Relaxed surfaces of YLuCo2C2 (P42/mcm)

Miller indices refer to the conventional cell with roughly a = 5.1 Å, c = 6.8 Å. A slab's termination, or an adsorbate's site, needn't be the most stable one. Unless it was free, the lattice is the bulk crystal's, which may come from another functional.

A (113) slab (24 C, 24 Co, 12 Lu and 12 Y atoms, net moment 0.2 μB), relaxed in r2SCAN:
72
Lattice="7.2311 0 0 -3.6156 12.7893 0 0 0 26.7959" pbc="T T F"
Y 3.661 4.052 8.129
Lu 0.048 4.144 8.243
Co 1.833 1.907 8.458
C 1.807 0.123 8.665
Co -1.788 6.352 8.732
C 0.03 6.398 8.71
C 3.623 6.366 8.658
Co 1.828 6.42 8.857
Y -0.037 8.779 8.963
Lu 3.707 8.664 9.1
Co -2.035 11.28 9.42
Co 2.09 11.026 9.576
Y -0.034 0.88 10.116
Lu 3.549 0.8 10.188
Co 1.81 3.228 10.316
C 1.868 9.479 10.314
Co 5.423 3.321 10.417
C -1.822 9.722 10.384
C 3.631 3.246 10.463
C -0.013 3.36 10.471
C 1.759 12.24 10.75
Y 3.625 5.707 11.05
Lu -0.01 5.763 11.058
Co 1.77 8.082 11.41
Co -1.761 8.204 11.409
Y 0.015 10.64 11.878
Lu 3.614 10.653 11.903
Co 5.401 0.223 12.417
C -1.764 6.704 12.442
C 1.762 6.628 12.49
C -0.008 0.268 12.581
Co 1.777 0.285 12.571
C 3.562 0.34 12.576
Y -0.001 2.711 12.921
Lu 3.616 2.708 12.906
Co 1.809 5.095 13.425
Co 5.424 5.151 13.37
Lu 0.001 7.538 13.89
Y 3.614 7.535 13.875
C -0.054 9.907 14.22
Co -1.839 9.962 14.225
C 3.608 9.979 14.215
C 5.377 3.619 14.305
C 1.851 3.543 14.353
Co 1.785 10.024 14.379
Y 0.015 12.396 14.918
Lu 3.614 12.383 14.892
Co 1.855 2.042 15.387
Co 5.386 2.165 15.386
Y 0.01 4.539 15.746
Lu 3.605 4.483 15.738
C 1.759 10.796 16.045
C 3.602 6.887 16.325
C 0.016 7.001 16.333
C 1.793 0.524 16.412
Co 1.807 6.926 16.379
C 5.484 0.768 16.482
Co -1.806 7.019 16.48
Lu -0.066 9.446 16.608
Y 3.582 9.367 16.68
Co 2.09 12.01 17.22
Co -2.035 11.756 17.376
Lu 0.091 1.583 17.695
Y 3.579 1.468 17.833
Co 5.443 3.826 17.939
C 3.645 3.849 18.085
C 0.007 3.88 18.138
Co 1.828 3.895 18.064
C -1.809 10.123 18.13
Co -1.782 8.339 18.338
Lu 3.664 6.103 18.553
Y 0.045 6.195 18.667

A (113) slab (24 C, 24 Co, 12 Lu and 12 Y atoms, net moment 4.4 μB), relaxed in r2SCAN with the first 28 atoms held:
72
Lattice="7.2311 0 0 -3.6156 12.7893 0 0 0 26.3159" pbc="T T F"
Co 1.808 5.123 11.001
Co 5.423 5.124 11.003
Lu 0 7.554 11.481
Y 3.616 7.554 11.481
C 3.616 10.019 11.939
C 1.848 3.59 11.96
C 5.383 3.59 11.96
Co -1.808 9.985 11.961
C 0 9.951 11.981
Co 1.808 9.984 11.959
Y 0 12.416 12.439
Lu 3.616 12.416 12.439
Co 1.808 2.058 12.919
Co 5.423 2.056 12.917
Y 0 4.488 13.397
Lu 3.616 4.488 13.397
C 1.768 0.524 13.876
C 5.463 0.524 13.876
Co -1.808 6.918 13.875
Co 1.808 6.919 13.877
C 3.616 6.885 13.897
C 0 6.952 13.855
Lu 0 9.349 14.355
Y 3.616 9.349 14.355
Co -1.808 11.779 14.832
Co 1.808 11.781 14.835
Lu 0 1.421 15.312
Y 3.616 1.421 15.312
Y 0.02 0.911 7.686
Lu 3.552 1.113 7.763
C 0.011 3.191 8.145
C 3.619 3.347 8.239
Co 5.428 3.115 8.304
Co 1.814 3.276 8.287
Y 3.606 5.705 8.586
Lu 0.011 5.455 8.675
C -1.895 9.426 8.725
C 1.903 9.436 8.707
Co -1.177 7.943 8.949
Co 1.183 7.96 8.967
Y -0.001 10.642 9.51
Lu 3.618 10.63 9.633
Co 5.411 0.345 9.915
C -1.713 6.557 9.923
C 1.715 6.569 9.935
C -0.006 0.215 9.995
Co 1.801 0.245 9.994
C 3.597 0.313 9.974
Y 0.017 2.63 10.583
Lu 3.61 2.702 10.588
C -0.014 3.815 15.817
C 3.621 3.874 15.814
C 1.78 10.241 15.843
Co 1.806 3.836 15.895
Co 5.417 3.901 15.904
C -1.778 10.239 15.852
Y 0.003 6.324 16.282
Lu 3.614 6.308 16.267
Co -1.806 8.619 16.708
Co 1.805 8.637 16.726
Lu 0.013 11.165 17.12
Y 3.602 11.146 17.227
Co 1.802 0.807 17.531
Co 5.416 0.721 17.557
C -0.01 0.78 17.644
C 3.611 0.705 17.681
C 1.859 7.144 17.654
C -1.858 7.156 17.667
Lu -0.035 3.132 18.09
Y 3.633 3.12 18.188
Co 5.404 5.506 18.313
Co 1.819 5.524 18.372

A (111) slab (32 C, 32 Co, 16 Lu and 16 Y atoms, net moment 0.2 μB), relaxed in r2SCAN:
96
Lattice="7.2311 0 0 0 15.3607 0 0 0 28.0607" pbc="T T F"
Co 1.189 15.207 8.149
Co 6.079 15.282 8.225
Y 3.628 12.158 8.493
Y 0.012 4.257 8.635
Lu 0.014 12.237 8.614
Lu 3.619 4.43 8.695
C 0.006 1.588 8.798
C 1.797 13.732 9.073
C 5.451 13.725 9.059
Co 5.394 1.941 9.198
Co 1.781 1.964 9.249
C 1.829 5.832 9.196
C 5.41 5.834 9.191
C 3.618 9.81 9.23
C 0.003 9.895 9.167
C 3.589 2.144 9.29
Co 1.809 9.896 9.298
Co 5.426 9.923 9.308
Y 0.008 7.429 9.867
Lu 3.607 7.429 9.937
Y 3.629 15.146 10.094
Lu 0.03 14.992 10.422
Co 1.861 12.763 10.7
Co 5.38 12.757 10.719
Co 1.754 5.085 10.883
Co 5.479 5.074 10.868
Y 0.008 10.416 11.607
Lu 3.612 10.417 11.596
Lu 0.001 2.764 11.727
Y 3.615 2.772 11.704
C 3.618 8.069 12.325
Co 5.427 8.054 12.347
C 1.865 11.966 12.324
C 5.371 11.959 12.334
C 0.003 8.032 12.38
Co 1.809 8.058 12.352
C 3.618 0.422 12.524
Co 5.416 0.444 12.55
C 1.756 4.266 12.521
C 5.474 4.262 12.511
C 0.001 0.507 12.552
Co 1.819 0.462 12.569
Y 0.003 13.408 13.193
Lu 3.618 13.442 13.177
Lu -0.001 5.767 13.287
Y 3.619 5.758 13.284
Co 1.814 11.133 13.949
Co 5.421 11.121 13.952
Co 1.814 3.398 14.112
Co 5.421 3.41 14.109
Lu -0.001 8.764 14.774
Y 3.619 8.773 14.777
Y 0.003 1.123 14.868
Lu 3.618 1.089 14.884
C 1.756 10.265 15.54
C 0.001 14.024 15.508
Co 1.819 14.069 15.491
C 3.618 14.109 15.537
Co 5.416 14.086 15.511
C 5.474 10.269 15.55
C 1.865 2.565 15.737
C 5.371 2.572 15.726
C 0.003 6.499 15.681
Co 1.809 6.473 15.708
C 3.618 6.462 15.736
Co 5.427 6.477 15.714
Lu 0.001 11.767 16.333
Y 3.615 11.759 16.357
Y 0.008 4.114 16.454
Lu 3.612 4.114 16.464
Co 1.754 9.446 17.178
Co 5.479 9.457 17.193
Co 5.38 1.773 17.342
Co 1.861 1.768 17.36
Lu 0.03 14.899 17.638
Y 3.629 14.746 17.967
Lu 3.607 7.102 18.124
Y 0.008 7.102 18.194
Co 1.809 4.635 18.763
Co 5.426 4.608 18.752
C 3.618 4.721 18.831
C 3.589 12.386 18.771
Co 1.781 12.567 18.812
C 0.003 4.636 18.894
C 1.829 8.699 18.865
C 5.41 8.697 18.87
Co 5.394 12.59 18.863
C 1.797 0.799 18.987
C 5.451 0.806 19.001
C 0.006 12.943 19.262
Lu 0.014 2.294 19.446
Lu 3.619 10.101 19.366
Y 0.012 10.274 19.426
Y 3.628 2.372 19.568
Co 6.079 14.609 19.836
Co 1.189 14.685 19.912

A (001) slab (16 C, 16 Co, 8 Lu and 8 Y atoms, net moment 0.8 μB), relaxed in r2SCAN:
48
Lattice="7.2311 0 0 0 7.2311 0 0 0 28.8547" pbc="T T F"
C 0.004 5.376 7.821
Co 5.423 5.423 7.82
C 3.612 5.471 7.821
Co 1.808 5.423 7.953
Y 3.624 3.625 9.353
Y 7.223 7.221 9.353
Lu 7.225 3.713 9.457
Lu 3.622 7.134 9.457
Co 1.808 1.808 10.925
Co 5.423 1.808 10.928
C 1.832 0.011 11.037
C 5.398 0.006 11.046
C 1.784 3.604 11.037
C 5.449 3.609 11.046
Co 1.808 5.423 11.031
Co 5.423 5.423 11.104
Y 0.009 0.022 12.738
Lu 3.608 0.014 12.75
Lu 0.007 3.601 12.75
Y 3.607 3.593 12.738
C 0.004 1.847 14.444
C 3.611 1.769 14.444
C 0.004 5.384 14.411
Co 1.808 5.423 14.399
Co 5.423 5.423 14.381
C 3.611 5.462 14.411
Co 1.808 1.808 14.456
Co 5.423 1.808 14.474
Lu 0.007 3.63 16.105
Y 3.607 3.638 16.116
Y 0.009 7.209 16.116
Lu 3.608 7.217 16.105
Co 1.808 1.808 17.824
Co 5.423 1.808 17.75
C 1.784 3.627 17.818
C 5.449 3.622 17.809
C 1.832 7.22 17.818
C 5.398 7.225 17.809
Co 1.808 5.423 17.93
Co 5.423 5.423 17.927
Lu 3.622 0.097 19.398
Lu 7.225 3.518 19.398
Y 7.223 0.01 19.502
Y 3.624 3.606 19.502
Co 1.808 1.808 20.901
C 3.612 1.76 21.033
Co 5.423 1.808 21.035
C 0.004 1.855 21.033

A (100) slab (24 C, 24 Co, 12 Lu and 12 Y atoms, net moment 4.8 μB), relaxed in r2SCAN with the first 28 atoms held:
72
Lattice="8.4888 0 0 -2.3291 8.1631 0 0 0 30.6395" pbc="T T F"
C 2.293 3.039 12.763
C 6.571 3.084 12.763
C 5.373 7.12 12.763
C 1.162 7.165 12.763
Co 0.001 -0.001 14.013
Lu 2.892 1.02 14.013
Co 5.783 2.042 14.013
Lu 0.188 3.061 14.013
Co 3.081 4.081 14.013
Lu 5.972 5.102 14.013
Co 0.374 6.123 14.013
Lu 3.268 7.143 14.013
C 0.787 1.043 15.263
C 4.997 0.998 15.263
C -0.412 5.079 15.263
C 3.867 5.124 15.263
Co 4.245 -0.001 16.57
Y 7.137 1.02 16.57
Co 1.539 2.042 16.57
Y 4.432 3.061 16.57
Co -1.164 4.081 16.57
Y 1.728 5.102 16.57
Co 4.619 6.123 16.57
Y -0.977 7.143 16.57
C 2.293 3.039 17.876
C 6.571 3.084 17.876
C 5.373 7.12 17.876
C 1.162 7.165 17.876
Lu 2.892 1.02 8.873
Co 3.419 3.815 8.935
Co 0.036 6.389 8.935
Co 5.445 2.188 9.02
Lu 0.354 3.203 8.975
Lu 5.972 5.102 9.007
Lu 3.101 7.001 8.975
Co -1.989 8.016 9.02
C 6.678 3.035 9.84
C 5.266 7.169 9.84
C 4.87 0.892 10.048
C 0.914 1.149 10.048
C -0.287 5.124 10.151
C 3.742 5.08 10.151
Y 7.137 1.02 11.334
Co 7.328 3.953 11.329
Co 4.616 6.251 11.329
Co 1.524 2.086 11.443
Co 1.931 8.118 11.443
Y 4.429 3.049 11.503
Y 1.728 5.102 11.53
Y -0.973 7.155 11.503
Lu 2.892 1.02 19.034
Lu 0.192 3.079 19.084
Lu 3.264 7.125 19.084
Co 3.075 4.025 19.163
Co 0.38 6.178 19.163
Co 5.774 2.184 19.276
Lu 5.972 5.102 19.287
Co 6.17 8.02 19.276
C 4.875 0.961 20.353
C 0.909 1.08 20.353
C 3.723 4.994 20.503
C -0.268 5.21 20.503
C 6.414 3.11 20.722
C 5.531 7.094 20.722
Co -0.832 3.926 21.533
Co 4.288 6.278 21.533
Co 1.17 2.33 21.595
Co 2.285 7.874 21.595
Y 7.137 1.02 21.669
Y 4.218 2.875 21.666
Y -0.763 7.329 21.666
Y 1.728 5.102 21.792
